Crystal record: NbBTe (R-3m)

This crystal was modelled from NbBSe (R-3m; itself a constructed crystal) by replacing Se by Te.

Method
Structure relaxed by r2SCAN+D3(BJ) in our DFT code. Relaxed separately: the hybrid HSE06+D3(BJ) (our DFT code) and rVV10 (our DFT code).

Computing times, on virtual CPUs of a shared AMD EPYC server
Method | k-points | One run
r2SCAN+D3(BJ) (our DFT code) | 13×13×13 | 93 s on 1 CPU
rVV10 (our DFT code) | 13×13×13 | 58 s on 1 CPU
SCAN+rVV10 (VASP) | 13×13×13 | not given
r2SCAN+D3(BJ)-ATM (our DFT code) | 13×13×13 | 47 s on 1 CPU
HSE06+D3(BJ) (our DFT code) | 11×11×11 | 46 s on 12 CPUs
One run is the wall time to compute the 6-atom cell from scratch, at fixed geometry with those k-points, plus any analysis of its bands, orbitals and charges, which differs between methods.

HSE06+D3(BJ) (our DFT code): In tests on layered crystals, this functional made a layer's own lattice about 1% too small, and put the layers about 3% too close. HSE06+D3(BJ) tends to make a metal's bands too wide and its moments too large, so a GGA is often nearer to measurement. The density of states is a broadened average over interpolated bands, and can be 20% or more from the value at the Fermi level itself.

Structure
data_NbBTe
_symmetry_space_group_name_H-M 'R-3m'
_symmetry_Int_Tables_number 166
_cell_length_a 3.311
_cell_length_b 3.311
_cell_length_c 31.848
_cell_angle_alpha 90
_cell_angle_beta 90
_cell_angle_gamma 120
loop_
_atom_site_label
_atom_site_fract_x
_atom_site_fract_y
_atom_site_fract_z
B1 0 0 0.3337
Te1 0 0 0.2216
Nb1 0 0 0.0475

Properties
Property | Method and value
Formation energy (eV/atom) | r2SCAN+D3(BJ) gives −0.637, HSE06+D3(BJ) gives −0.740, rVV10 gives −0.480
Volume per atom (Å³) | r2SCAN+D3(BJ) gives 16.80, HSE06+D3(BJ) gives 15.57, rVV10 gives 17.44
Bulk modulus (GPa) | HSE06+D3(BJ) gives 110, rVV10 gives 72
Density of states at E_F (states/eV per atom) | r2SCAN+D3(BJ) gives 0.18, HSE06+D3(BJ) gives 0.18, rVV10 gives 0.19
Shear modulus (GPa) | HSE06+D3(BJ) gives 98, rVV10 gives 49
Highest phonon at Γ (cm⁻¹) | r2SCAN+D3(BJ) gives 594, HSE06+D3(BJ) gives 662, rVV10 gives 546

It has no band gap in r2SCAN+D3(BJ), and the states at the Fermi level are mainly Nb d and Te p. It has none in HSE06+D3(BJ) either.

Stability
At 0 K, r2SCAN+D3(BJ) finds no imaginary vibration at the zone centre.